Relaxed crystal structures

HfZrS6 (Pm), relaxed in r2SCAN+D3:
{"group": "Pm", "cell": {"a": 5.118, "b": 3.613, "c": 8.985, "beta": 97.3}, "sites": [["Hf", "1a", 0, 0, 0], ["Zr", "1b", 0.4312, 0.5, 0.6902], ["S", "1a", 0.1879, 0, 0.5158], ["S", "1a", 0.4783, 0, 0.9005], ["S", "1a", 0.591, 0, 0.5127], ["S", "1b", 0.2437, 0.5, 0.1721], ["S", "1b", 0.8388, 0.5, 0.1752], ["S", "1b", 0.9538, 0.5, 0.7929]]}

SrHfS3 (Pnma), relaxed in r2SCAN+D3:
{"group": "Pnma", "cell": {"a": 7.064, "b": 9.704, "c": 6.697}, "sites": [["Sr", "4c", 0.0787, 0.25, 0.9757], ["Hf", "4b", 0, 0, 0.5], ["S", "4c", 0.4825, 0.25, 0.0956], ["S", "8d", 0.303, 0.0486, 0.6924]]}

CaHfS3 (Pnma), relaxed in r2SCAN+D3:
{"group": "Pnma", "cell": {"a": 6.975, "b": 9.512, "c": 6.486}, "sites": [["Ca", "4c", 0.0928, 0.25, 0.967], ["Hf", "4b", 0, 0, 0.5], ["S", "4c", 0.4672, 0.25, 0.1237], ["S", "8d", 0.31, 0.062, 0.6821]]}

Na2ZrS3 (C2/m), relaxed in r2SCAN+D3:
{"group": "C2/m", "cell": {"a": 6.615, "b": 11.465, "c": 6.857, "beta": 108.96}, "sites": [["Zr", "4g", 0, 0.1683, 0], ["Na", "2b", 0, 0.5, 0], ["Na", "2c", 0, 0, 0.5], ["Na", "4h", 0, 0.6577, 0.5], ["S", "4i", 0.2164, 0, 0.2242], ["S", "8j", 0.2556, 0.3203, 0.2254]]}

Li2ZrS3 (C2/m), relaxed in r2SCAN+D3:
{"group": "C2/m", "cell": {"a": 6.37, "b": 11.028, "c": 6.365, "beta": 109.59}, "sites": [["Zr", "4g", 0, 0.167, 0], ["Li", "2b", 0, 0.5, 0], ["Li", "2c", 0, 0, 0.5], ["Li", "4h", 0, 0.6662, 0.5], ["S", "4i", 0.2382, 0, 0.2464], ["S", "8j", 0.253, 0.3285, 0.2436]]}

MgHfS3 (R-3), relaxed in r2SCAN+D3:
{"group": "R-3", "cell": {"a": 6.378, "c": 17.461}, "sites": [["Mg", "6c", 0, 0, 0.3508], ["Hf", "6c", 0, 0, 0.1574], ["S", "18f", 0.3183, 0.0126, 0.2501]]}

Ba2HfS4 (I4/mmm), relaxed in r2SCAN+D3:
{"group": "I4/mmm", "cell": {"a": 4.924, "c": 15.726}, "sites": [["Hf", "2a", 0, 0, 0], ["Ba", "4e", 0, 0, 0.3577], ["S", "4c", 0, 0.5, 0], ["S", "4e", 0, 0, 0.1626]]}

CaZrS3 (R3c), relaxed in r2SCAN+D3:
{"group": "R3c", "cell": {"a": 6.76, "c": 17.552}, "sites": [["Zr", "6a", 0, 0, 0], ["Ca", "6a", 0, 0, 0.2913], ["S", "18b", 0.0598, 0.3434, 0.0734]]}
